Relaxed crystal structures

Zr2SnO6 (P-3m1), relaxed in r2SCAN+rVV10:
{"group": "P-3m1", "cell": {"a": 3.557, "c": 8.94}, "sites": [["Zr", "2d", "1/3", "2/3", 0.3336], ["Sn", "1a", 0, 0, 0], ["O", "2c", 0, 0, 0.248], ["O", "2d", "1/3", "2/3", 0.0829], ["O", "2d", "1/3", "2/3", 0.5822]]}

Zr2SnO6 (Pbcn), relaxed in r2SCAN+rVV10:
{"group": "Pbcn", "cell": {"a": 14.758, "b": 5.687, "c": 5.219}, "sites": [["Sn", "4c", 0, 0.1722, 0.25], ["Zr", "8d", 0.1655, 0.3135, 0.7319], ["O", "8d", 0.0899, 0.3959, 0.4076], ["O", "8d", 0.0757, 0.1003, 0.926], ["O", "8d", 0.2585, 0.1003, 0.5549]]}

Zr2SnO6 (P21/c), relaxed in r2SCAN+rVV10:
{"group": "P2_1/c", "cell": {"a": 7.869, "b": 5.083, "c": 5.443, "beta": 98.4}, "sites": [["Sn", "2a", 0, 0, 0], ["Zr", "4e", 0.3489, 0.0217, 0.7324], ["O", "4e", 0.2256, 0.3152, 0.533], ["O", "4e", 0.4666, 0.7515, 0.5256], ["O", "4e", 0.115, 0.8108, 0.7266]]}

Zr2SnO6 (P21/c), relaxed in r2SCAN+rVV10:
{"group": "P2_1/c", "cell": {"a": 5.146, "b": 5.097, "c": 16.245, "beta": 97.24}, "sites": [["Zr", "4e", 0.2733, 0.0254, 0.0697], ["Sn", "4e", 0.2586, 0.0185, 0.4006], ["Zr", "4e", 0.2746, 0.0506, 0.7388], ["O", "4e", 0.0631, 0.2895, 0.1261], ["O", "4e", 0.0679, 0.2978, 0.4587], ["O", "4e", 0.0506, 0.3132, 0.7916], ["O", "4e", 0.4612, 0.7365, 0.1523], ["O", "4e", 0.4376, 0.7508, 0.4822], ["O", "4e", 0.4498, 0.764, 0.82]]}

Zr2SnO6 (Pbcn), relaxed in r2SCAN+rVV10:
{"group": "Pbcn", "cell": {"a": 4.954, "b": 5.633, "c": 15.585}, "sites": [["Sn", "4c", 0, 0.181, 0.25], ["Zr", "8d", 1.0039, 0.805, 0.4165], ["O", "8d", 0.2618, 0.4104, 0.309], ["O", "8d", 0.7112, 0.613, 0.3585], ["O", "8d", 0.2679, 0.592, 0.4795]]}

Zr2SnO6 (P42/mnm), relaxed in r2SCAN+rVV10:
{"group": "P4_2/mnm", "cell": {"a": 4.824, "c": 9.716}, "sites": [["Zr", "4e", 0, 0, 0.3338], ["Sn", "2a", 0, 0, 0], ["O", "4f", 0.303, 0.303, 0], ["O", "8j", 0.3066, 0.3066, 0.3362]]}

Zr2SnO6 (P21/c), relaxed in r2SCAN+rVV10:
{"group": "P2_1/c", "cell": {"a": 31.155, "b": 5.099, "c": 5.415, "beta": 97.1}, "sites": [["Sn", "4e", 0.0424, 0.0043, 0.8661], ["Sn", "4e", 0.1263, -0.0108, 0.5903], ["Zr", "4e", 0.2151, 0.0328, 0.3196], ["Zr", "4e", 0.2897, 0.9621, 0.8574], ["Zr", "4e", 0.3802, 0.0406, 0.5879], ["Zr", "4e", 0.4547, 0.9589, 0.1338], ["O", "4e", 0.0172, 0.1792, 0.1568], ["O", "4e", 0.067, 0.8135, 0.5786], ["O", "4e", 0.102, 0.1816, 0.8817], ["O", "4e", 0.155, 0.8212, 0.3068], ["O", "4e", 0.1841, 0.1695, 0.6324], ["O", "4e", 0.2443, 0.7584, 0.1011], ["O", "4e", 0.2609, 0.2499, 0.0679], ["O", "4e", 0.3253, 0.6916, 0.0711], ["O", "4e", 0.3446, 0.308, 0.3726], ["O", "4e", 0.4095, 0.7537, 0.3737], ["O", "4e", 0.4254, 0.2462, 0.3478], ["O", "4e", 0.4906, 0.6926, 0.35]]}

Zr2SnO6 (P-1), relaxed in r2SCAN+rVV10:
{"group": "P-1", "cell": {"a": 6.612, "b": 7.413, "c": 19.745, "alpha": 98.58, "beta": 90.81, "gamma": 63.02}, "sites": [["Sn", "2i", 0.106, 0.7889, 0.0861], ["Sn", "2i", 0.6098, 0.7952, 0.0812], ["Sn", "2i", 0.1055, 0.2816, 0.0885], ["Sn", "2i", 0.6095, 0.301, 0.0859], ["Zr", "2i", 0.7709, 0.4502, 0.2713], ["Zr", "2i", 0.2934, 0.4438, 0.2376], ["Zr", "2i", 0.8024, 0.8939, 0.2592], ["Zr", "2i", 0.2661, 0.9885, 0.2479], ["Zr", "2i", 0.4161, 0.1545, 0.436], ["Zr", "2i", 0.9438, 0.1363, 0.3991], ["Zr", "2i", 0.446, 0.5961, 0.4234], ["Zr", "2i", 0.9116, 0.6952, 0.4138], ["O", "2i", 0.9493, 0.094, 0.0807], ["O", "2i", 0.7676, 0.4898, 0.0863], ["O", "2i", 0.2497, 0.4902, 0.105], ["O", "2i", 0.4573, 0.105, 0.0795], ["O", "2i", 0.8311, 0.8353, 0.1501], ["O", "2i", 0.3312, 0.8638, 0.143], ["O", "2i", 0.8806, 0.7483, 0.0165], ["O", "2i", 0.3828, 0.7306, 0.0174], ["O", "2i", 0.5863, 0.7534, 0.2592], ["O", "2i", 0.4796, 0.1262, 0.2457], ["O", "2i", 0.4658, 0.4852, 0.3189], ["O", "2i", 0.6, 0.3783, 0.1886], ["O", "2i", 0.0767, 0.3056, 0.1963], ["O", "2i", 0.9823, 0.5929, 0.3019], ["O", "2i", 0.9079, 0.1342, 0.2854], ["O", "2i", 0.1565, 0.7592, 0.2368], ["O", "2i", 0.222, 0.4628, 0.4304], ["O", "2i", 0.1349, 0.8266, 0.4066], ["O", "2i", 0.1072, 0.1907, 0.4823], ["O", "2i", 0.2524, 0.0932, 0.354], ["O", "2i", 0.7282, 0.9849, 0.3713], ["O", "2i", 0.6319, 0.3069, 0.4635], ["O", "2i", 0.5534, 0.8283, 0.4522], ["O", "2i", 0.8021, 0.4641, 0.3841]]}

Zr2SnO6 (P321), relaxed in r2SCAN+rVV10:
{"group": "P321", "cell": {"a": 8.958, "c": 4.806}, "sites": [["Sn", "1a", 0, 0, 0], ["Sn", "2d", "1/3", "2/3", 0.4961], ["Zr", "3e", 0.3715, 0, 0], ["Zr", "3f", 0.7069, 0, 0.5], ["O", "6g", 0.1252, 0.9042, 0.7716], ["O", "6g", 0.4276, 0.54, 0.7312], ["O", "6g", 0.2182, 0.4436, 0.2649]]}

Zr2SnO6 (P21/c), relaxed in r2SCAN+rVV10:
{"group": "P2_1/c", "cell": {"a": 5.151, "b": 15.193, "c": 5.43, "beta": 95.75}, "sites": [["Sn", "4e", 0.2599, 0.0062, 0.1921], ["Zr", "4e", 0.2952, 0.3431, 0.2196], ["Zr", "4e", 0.2395, 0.6761, 0.2037], ["O", "4e", 0.092, 0.0985, 0.387], ["O", "4e", 0.067, 0.4301, 0.3855], ["O", "4e", 0.0213, 0.7628, 0.382], ["O", "4e", 0.4888, 0.2516, 0.4714], ["O", "4e", 0.442, 0.581, 0.4396], ["O", "4e", 0.4131, 0.9149, 0.4324]]}

Zr2SnO6 (Pc), relaxed in r2SCAN+rVV10:
{"group": "Pc", "cell": {"a": 5.15, "b": 30.389, "c": 5.431, "beta": 96.28}, "sites": [["Sn", "2a", 0.255, 0.0383, 0.685], ["Sn", "2a", 0.7372, 0.0427, 0.3148], ["Sn", "2a", 0.2534, 0.1244, 0.1884], ["Sn", "2a", 0.7348, 0.1189, 0.8105], ["Zr", "2a", 0.2919, 0.1996, 0.7203], ["Zr", "2a", 0.7556, 0.2097, 0.2975], ["Zr", "2a", 0.2952, 0.2945, 0.221], ["Zr", "2a", 0.7546, 0.2828, 0.7945], ["Zr", "2a", 0.2965, 0.3672, 0.7214], ["Zr", "2a", 0.7531, 0.3792, 0.2951], ["Zr", "2a", 0.2966, 0.4638, 0.221], ["Zr", "2a", 0.7534, 0.4517, 0.7951], ["O", "2a", 0.067, 0.0046, 0.3894], ["O", "2a", 0.5658, 0.0024, 0.5821], ["O", "2a", 0.9269, 0.0763, 0.61], ["O", "2a", 0.9209, 0.0865, 0.1135], ["O", "2a", 0.4278, 0.0792, 0.419], ["O", "2a", 0.4244, 0.0832, 0.9189], ["O", "2a", 0.0875, 0.1702, 0.3886], ["O", "2a", 0.057, 0.1576, 0.8914], ["O", "2a", 0.5833, 0.1644, 0.5682], ["O", "2a", 0.5509, 0.1619, 0.0609], ["O", "2a", 0.9734, 0.2395, 0.6228], ["O", "2a", 0.971, 0.2546, 0.1289], ["O", "2a", 0.481, 0.2472, 0.4729], ["O", "2a", 0.4838, 0.2456, 0.9738], ["O", "2a", 0.0819, 0.3399, 0.381], ["O", "2a", 0.0823, 0.322, 0.8822], ["O", "2a", 0.5708, 0.3304, 0.5424], ["O", "2a", 0.5712, 0.3315, 0.0425], ["O", "2a", 0.967, 0.4061, 0.6358], ["O", "2a", 0.9672, 0.4248, 0.1363], ["O", "2a", 0.4785, 0.4162, 0.4744], ["O", "2a", 0.4789, 0.4147, 0.9746], ["O", "2a", 0.0833, 0.5094, 0.3794], ["O", "2a", 0.5717, 0.4993, 0.5417]]}
